Relaxed structures from a DFT study of an O vacancy holding one H in amorphous In-Ga-Zn oxide (In:Ga:Zn = 1:4:1)

They can include metastable forms and reference structures, such as a clean host or a free molecule. Learned potentials proposed many of the starting structures, and made any amorphous part.

A periodic cell (Ga48HIn12O101Zn12, charge +1), relaxed in HSE06:
174
Lattice="12.821 0 0 0 12.821 0 0 0 12.821" pbc="T T T"
O 6.051 4.946 0.134
O 11.94 11.473 0.199
O 10.915 1.603 0.264
Ga 4.511 1.265 0.39
In 3.671 11.188 0.434
O 0.296 7.751 0.517
O 10.503 9.02 0.472
O 6.296 1.88 0.593
O 8.81 3.772 0.61
O 1.418 4.848 0.665
In 4.571 6.346 0.722
Ga 12.687 1.573 0.816
O 10.636 6.236 0.831
O 2.816 7.385 0.76
Zn 7.722 7.325 0.853
Ga 6.96 3.585 0.958
O 7.706 9.29 1.139
O 1.742 10.344 1.183
Ga 7.433 0.541 1.411
O 3.441 2.754 1.371
Ga 11.559 7.747 1.535
O 3.806 0.095 1.68
O 0.745 0.227 1.731
Ga 1.52 8.588 1.743
Ga 9.363 9.73 1.735
Ga 0.144 11.192 1.747
Ga 9.569 5.068 1.762
O 5.959 7.469 1.817
Zn 10.049 2.233 1.979
O 4.544 10.119 2.067
O 0.081 2.873 2.192
Ga 6.163 9.282 2.189
Ga 0.591 4.683 2.312
O 12.462 9.257 2.417
Zn 2.388 1.078 2.511
O 8.332 1.664 2.525
O 8.313 6.222 2.454
O 6.535 12.361 2.634
O 9.392 11.276 2.718
O 6.654 3.843 2.757
O 4.285 5.499 2.815
O 12.468 6.222 2.794
O 10.406 3.955 2.913
Zn 6.296 5.724 3.029
O 11.048 1.025 3.133
Zn 3.547 3.668 3.116
O 10.073 8.509 3.067
O 1.856 7.972 3.489
O 12.12 11.427 3.518
Zn 5.129 0.546 3.705
Ga 12.489 1.928 3.74
O 1.784 4.492 3.674
Ga 7.763 11.503 3.708
O 6.908 9.85 3.816
Ga 3.889 10.378 3.786
Ga 7.531 2.632 3.865
O 3.569 1.857 4.038
Ga 11.354 9.634 3.985
O 2.072 10.83 4.022
Ga 10.431 12.425 4.145
In 3.353 6.746 4.177
In 8.759 7.172 4.255
O 1.162 0.968 4.407
Ga 12.184 6.704 4.519
O 4.325 8.681 4.488
Ga 0.687 12.028 4.611
O 6.599 6.626 4.699
O 6.37 1.63 4.807
Ga 10.333 4.171 4.77
O 10.455 6.091 4.778
O 4.542 11.787 4.773
O 8.702 12.571 4.859
O 12.035 3.1 5.084
O 8.618 3.489 5.054
O 12.28 8.428 5.093
In 1.395 9.222 5.163
O 10.493 10.486 5.436
Zn 1.094 4.313 5.464
In 6.225 8.719 5.501
O 11.536 0.241 5.653
Ga 2.732 1.448 5.687
O 8.293 8.429 5.765
O 2.685 5.816 5.933
O 0.454 10.982 6.132
O 0.049 5.987 6.173
Ga 6.155 5.79 6.32
Zn 5.7 2.442 6.401
O 5.064 4.316 6.386
O 2.253 3.095 6.496
Ga 11.49 1.943 6.61
Ga 4.867 11.961 6.575
O 10.442 4.307 6.677
O 2.426 8.384 6.723
In 8.3 0.434 6.834
O 4.281 1.004 6.76
O 7.773 5.326 6.93
O 5.147 9.971 6.931
Ga 11.276 11.566 6.909
O 9.725 1.89 7.028
O 5.367 7.312 6.999
In 9.761 9.046 7.032
O 6.644 12.102 6.967
Ga 8.728 3.531 7.063
Ga 3.437 4.485 7.235
Ga 11.295 5.776 7.278
Ga 1.532 6.823 7.3
Ga 1.277 12.214 7.353
Ga 4.095 8.523 7.526
O 7.238 2.388 7.644
O 10.013 7.012 7.807
O 9.653 11.969 7.805
O 12.581 2.59 7.896
O 11.362 9.97 8.013
O 12.36 12.642 8.1
Zn 1.647 2.559 8.396
O 2.497 5.672 8.411
O 8.278 9.665 8.382
Ga 8.582 5.947 8.453
O 0.415 7.841 8.456
In 6.411 10.802 8.624
O 4.468 11.825 8.694
Zn 4.384 1.012 8.775
O 3.63 3.331 8.801
O 12.097 5.3 8.825
O 1.509 10.848 8.753
Ga 0.114 9.601 8.859
O 8.768 4.166 8.975
H 1.92 0.149 9.213
O 3.792 8.762 9.297
O 2.41 0.949 9.431
Ga 7.273 3.015 9.474
Ga 12.05 3.615 9.51
Ga 9.265 11.291 9.512
Ga 11.63 0.516 9.647
O 7.646 6.891 9.698
O 7.599 12.066 9.766
O 5.672 1.827 9.947
Ga 8.039 8.662 9.946
O 11.029 2.187 10.027
O 1.029 3.517 10.042
Zn 12.476 6.816 9.951
In 3.195 10.754 9.98
Ga 2.11 4.989 10.088
O 6.136 4.383 10.204
O 6.394 9.42 10.241
Ga 4.548 3.322 10.451
O 10.471 12.23 10.559
O 9.363 9.735 10.698
O 12.524 9.877 10.742
O 0.196 0.269 10.837
Ga 4.888 8.56 10.807
O 8.074 2.15 10.903
O 1.288 6.399 10.911
O 10.974 7.439 10.942
O 10.862 4.553 11.237
Ga 6.711 5.815 11.244
In 6.885 0.426 11.28
Ga 1.92 0.987 11.284
O 3.365 4.538 11.437
Ga 10.923 9.184 11.504
In 9.833 2.845 11.629
O 5.332 7.029 11.628
Ga 0.312 11.424 11.6
O 3.562 1.993 11.693
O 3.912 9.823 11.694
O 2.202 11.906 11.652
Ga 10.14 6.089 11.851
O 8.303 6.372 12.125
O 5.17 12.558 12.264
O 1.137 2.165 12.478
Zn 10.264 12.546 12.495
Ga 1.447 6.519 12.681
Ga 2.492 3.429 12.75
O 8.356 12.721 12.819

A periodic cell (Ga48HIn12O101Zn12, charge +1), relaxed in r2SCAN:
174
Lattice="12.821 0 0 0 12.821 0 0 0 12.821" pbc="T T T"
O 6.118 4.868 0.046
O 8.321 12.701 0.004
Ga 4.441 1.236 0.319
O 10.902 1.545 0.295
O 0.304 7.72 0.332
O 11.878 11.412 0.27
In 3.66 11.175 0.427
O 1.361 4.787 0.548
O 10.499 8.907 0.517
O 6.265 1.808 0.578
O 8.787 3.721 0.61
In 4.598 6.256 0.569
O 2.864 7.357 0.611
Ga 12.699 1.544 0.801
O 10.627 6.173 0.814
Zn 7.735 7.328 0.818
Ga 6.944 3.511 0.938
O 3.421 2.668 1.22
O 7.746 9.277 1.173
O 1.757 10.347 1.155
Ga 7.416 0.501 1.435
Ga 11.652 7.63 1.506
Ga 1.553 8.546 1.548
O 0.766 0.163 1.635
O 3.824 0.061 1.677
Ga 9.566 5.018 1.748
O 5.945 7.467 1.726
Ga 9.421 9.643 1.805
Ga 0.154 11.155 1.806
Zn 10.084 2.127 2.033
O 4.533 10.119 2.097
O 0.086 2.867 2.196
Ga 6.16 9.263 2.166
Ga 0.632 4.687 2.255
O 12.533 9.166 2.34
Zn 2.377 1.005 2.483
O 4.471 5.346 2.545
O 8.316 6.197 2.451
O 8.352 1.596 2.555
O 12.495 6.256 2.665
O 9.44 11.235 2.711
O 6.56 12.318 2.692
O 6.655 3.745 2.76
Zn 3.722 3.54 2.935
O 10.385 3.887 2.889
Zn 6.39 5.684 2.944
O 11.108 0.866 3.109
O 10.127 8.461 3.139
O 1.997 7.797 3.191
O 2.073 4.566 3.408
O 12.277 11.284 3.589
Ga 12.473 1.885 3.73
Ga 7.824 11.445 3.731
Zn 5.222 0.546 3.753
O 6.892 9.81 3.822
Ga 3.874 10.443 3.805
Ga 7.58 2.597 3.889
In 3.413 6.484 3.87
O 3.726 1.863 4.013
Ga 11.542 9.477 4.002
Ga 10.569 12.23 4.122
O 1.244 1.045 4.213
In 8.778 7.164 4.271
O 2.011 10.791 4.27
H 12.724 4.828 4.514
Ga 12.286 6.473 4.54
O 4.134 8.711 4.547
O 6.482 6.616 4.634
Ga 10.367 4.155 4.737
O 10.473 6.056 4.798
O 4.522 11.836 4.785
O 6.54 1.532 4.937
In 1.754 8.856 4.941
Ga 0.744 12.153 4.872
O 8.842 12.434 4.9
O 12.554 8.274 5.002
O 11.784 2.861 5.089
O 8.636 3.523 5.063
Zn 1.351 4.506 5.262
In 6.138 8.688 5.48
O 10.596 10.275 5.464
Ga 2.747 1.495 5.605
O 11.827 12.663 5.612
O 2.784 5.847 5.747
O 8.206 8.347 5.817
Ga 6.144 5.783 6.278
Zn 5.649 2.423 6.408
O 2.244 3.154 6.419
O 5.077 4.292 6.386
O 1.817 12.725 6.395
O 0.072 6.138 6.464
Ga 4.774 11.968 6.606
In 8.196 0.472 6.74
O 10.524 4.268 6.748
O 4.239 1.049 6.782
Ga 11.388 2.46 6.853
O 7.794 5.342 6.862
O 2.336 8.438 6.857
O 5.091 9.933 6.931
O 6.583 12.065 6.923
Ga 8.68 3.539 7.04
O 5.355 7.275 7.025
In 9.751 8.999 7.012
Ga 11.125 11.62 6.991
O 9.698 1.869 7.055
Ga 3.423 4.609 7.138
Ga 11.338 5.784 7.417
Ga 1.362 6.996 7.507
Ga 4.057 8.466 7.545
O 7.212 2.39 7.622
O 10.001 7.002 7.824
O 9.527 12.003 7.813
O 11.352 10.034 8.005
O 12.628 2.664 8.096
Ga 1.214 12.555 8.125
O 12.209 12.685 8.205
O 2.508 5.801 8.319
Zn 1.693 2.707 8.415
Ga 8.557 5.95 8.422
O 8.305 9.66 8.408
In 6.375 10.753 8.574
O 0.322 7.938 8.687
O 4.398 11.803 8.65
Zn 4.27 0.957 8.814
O 1.446 10.837 8.799
O 3.527 3.566 8.853
O 8.753 4.168 8.945
O 12.044 5.32 9.008
Ga 0.014 9.676 8.988
O 2.245 0.893 9.177
O 3.757 8.746 9.315
Ga 7.262 2.997 9.441
Ga 9.173 11.272 9.53
O 7.622 6.876 9.673
Ga 11.475 0.533 9.755
Ga 12.085 3.68 9.796
O 7.504 12.044 9.753
O 5.619 1.821 9.87
Ga 2.278 4.992 9.999
Ga 8.03 8.639 9.968
In 3.167 10.736 10.002
O 10.975 2.227 10.084
O 6.136 4.378 10.12
Zn 12.516 6.816 10.128
O 1.1 3.571 10.181
O 6.375 9.402 10.223
Ga 4.561 3.32 10.437
O 10.318 12.243 10.62
O 0.107 0.218 10.843
O 1.441 6.415 10.812
Ga 4.875 8.534 10.8
O 9.312 9.73 10.761
O 12.446 9.916 10.828
O 8.019 2.146 10.898
O 10.922 7.435 10.938
Ga 1.852 0.965 11.078
Ga 6.756 5.775 11.184
In 6.847 0.416 11.277
O 10.911 4.487 11.337
O 3.496 1.953 11.533
O 3.456 4.563 11.48
O 5.369 6.983 11.544
Ga 10.873 9.168 11.567
O 2.177 11.903 11.611
In 9.779 2.793 11.707
O 3.905 9.785 11.715
Ga 0.297 11.425 11.708
Ga 10.147 6.058 11.845
O 8.316 6.359 12.1
O 5.089 12.538 12.181
O 1.1 2.09 12.396
Ga 2.426 3.382 12.618
Ga 1.493 6.455 12.59
Zn 10.227 12.466 12.59

A periodic cell (Ga48HIn12O101Zn12, charge +1), relaxed in HSE06:
174
Lattice="12.821 0 0 0 12.821 0 0 0 12.821" pbc="T T T"
O 8.312 12.723 0.022
O 6.119 4.893 0.061
Ga 4.437 1.227 0.3
O 10.893 1.543 0.303
O 0.315 7.691 0.335
O 11.884 11.404 0.261
In 3.665 11.164 0.406
O 1.351 4.764 0.549
O 10.511 8.906 0.523
O 6.248 1.831 0.601
O 8.777 3.732 0.612
In 4.612 6.277 0.573
O 2.863 7.324 0.603
Ga 12.693 1.531 0.79
O 10.629 6.168 0.828
Zn 7.743 7.32 0.832
Ga 6.937 3.53 0.949
O 1.759 10.335 1.129
O 3.415 2.652 1.194
O 7.761 9.263 1.198
Ga 7.403 0.534 1.443
Ga 11.664 7.623 1.507
Ga 1.556 8.54 1.529
O 3.782 0.045 1.618
O 0.739 0.155 1.641
O 5.943 7.469 1.734
Ga 9.553 5.021 1.754
Ga 9.438 9.626 1.821
Ga 0.157 11.139 1.792
Zn 10.09 2.123 2.052
O 4.561 10.156 2.085
O 0.041 2.845 2.192
Ga 0.584 4.651 2.237
Ga 6.162 9.264 2.168
O 12.555 9.153 2.324
Zn 2.368 0.962 2.482
O 4.45 5.32 2.53
O 8.323 6.207 2.464
O 8.34 1.635 2.555
O 12.522 6.25 2.676
O 9.442 11.219 2.719
O 6.573 12.359 2.718
O 6.654 3.778 2.768
Zn 3.736 3.487 2.903
O 10.383 3.898 2.893
Zn 6.363 5.718 2.961
O 11.085 0.855 3.144
O 10.161 8.456 3.147
O 2.057 7.818 3.168
O 2.03 4.481 3.394
O 12.278 11.267 3.572
Ga 12.462 1.861 3.737
Ga 7.83 11.444 3.722
Zn 5.276 0.585 3.826
In 3.219 6.296 3.795
O 6.88 9.828 3.817
Ga 3.911 10.515 3.794
Ga 7.593 2.643 3.892
O 3.724 1.841 4.014
Ga 11.589 9.465 4.006
Ga 10.573 12.195 4.131
O 1.239 1.038 4.21
O 2.026 10.819 4.25
In 8.788 7.176 4.274
H 12.704 4.842 4.513
Ga 12.294 6.502 4.552
O 6.524 6.63 4.645
O 4.137 8.84 4.585
Ga 10.38 4.176 4.735
O 10.483 6.076 4.791
O 4.53 11.886 4.814
In 1.869 8.874 4.92
Ga 0.754 12.142 4.861
O 8.846 12.404 4.912
O 6.572 1.589 4.963
O 12.653 8.288 4.97
O 11.801 2.87 5.091
O 8.648 3.562 5.062
Zn 1.288 4.432 5.285
In 6.128 8.698 5.465
O 10.622 10.248 5.466
Ga 2.757 1.473 5.612
O 11.844 12.62 5.608
O 2.716 5.808 5.723
O 8.207 8.381 5.791
Ga 6.132 5.798 6.271
Zn 5.655 2.445 6.445
O 2.235 3.125 6.426
O 5.054 4.315 6.382
O 1.817 12.724 6.392
O 0.035 6.164 6.47
Ga 4.792 11.979 6.631
In 8.214 0.475 6.732
O 10.517 4.284 6.741
O 4.245 1.059 6.796
O 2.357 8.423 6.848
Ga 11.373 2.491 6.851
O 7.761 5.338 6.887
O 9.69 1.885 7.026
Ga 8.671 3.552 7.038
O 5.345 7.292 6.998
In 9.736 9.01 7.005
O 5.131 9.95 6.955
Ga 11.133 11.613 6.999
O 6.588 12.111 6.97
Ga 3.395 4.6 7.126
Ga 11.318 5.797 7.427
Ga 1.355 7.004 7.486
Ga 4.072 8.491 7.538
O 7.222 2.402 7.638
O 9.974 7.011 7.808
O 9.538 12.015 7.815
O 11.345 10.029 8.006
O 12.604 2.677 8.097
Ga 1.214 12.545 8.118
O 12.213 12.686 8.208
O 2.475 5.785 8.296
Zn 1.673 2.698 8.426
Ga 8.545 5.953 8.427
O 8.313 9.675 8.407
In 6.386 10.767 8.587
O 0.336 7.942 8.686
O 4.394 11.798 8.66
Zn 4.265 0.95 8.832
O 1.44 10.829 8.793
O 3.515 3.581 8.855
O 8.755 4.176 8.941
O 11.998 5.322 9.02
Ga 0.006 9.673 8.985
O 2.231 0.888 9.172
O 3.769 8.748 9.308
Ga 7.269 3.006 9.451
Ga 9.183 11.271 9.528
O 7.632 6.884 9.683
Ga 11.481 0.533 9.758
Ga 12.069 3.682 9.799
O 7.516 12.027 9.781
O 5.618 1.834 9.872
Ga 2.275 4.981 9.984
Ga 8.034 8.647 9.959
In 3.159 10.72 9.986
O 10.979 2.22 10.105
O 6.145 4.377 10.143
Zn 12.525 6.814 10.119
O 1.082 3.579 10.173
O 6.381 9.4 10.21
Ga 4.56 3.324 10.427
O 10.322 12.241 10.616
O 0.107 0.204 10.842
O 1.443 6.394 10.813
Ga 4.884 8.539 10.789
O 9.325 9.718 10.75
O 12.441 9.907 10.823
O 8.025 2.144 10.901
O 10.937 7.422 10.959
Ga 1.851 0.944 11.076
Ga 6.757 5.784 11.194
In 6.864 0.416 11.28
O 10.894 4.477 11.351
O 3.487 1.933 11.518
O 3.444 4.539 11.467
O 5.372 6.994 11.546
Ga 10.874 9.154 11.57
O 2.174 11.883 11.586
In 9.776 2.789 11.719
O 3.918 9.795 11.695
Ga 0.295 11.412 11.699
Ga 10.15 6.052 11.86
O 8.321 6.357 12.104
O 5.12 12.546 12.178
O 1.095 2.073 12.389
Ga 2.419 3.364 12.603
Ga 1.494 6.426 12.587
Zn 10.222 12.469 12.584
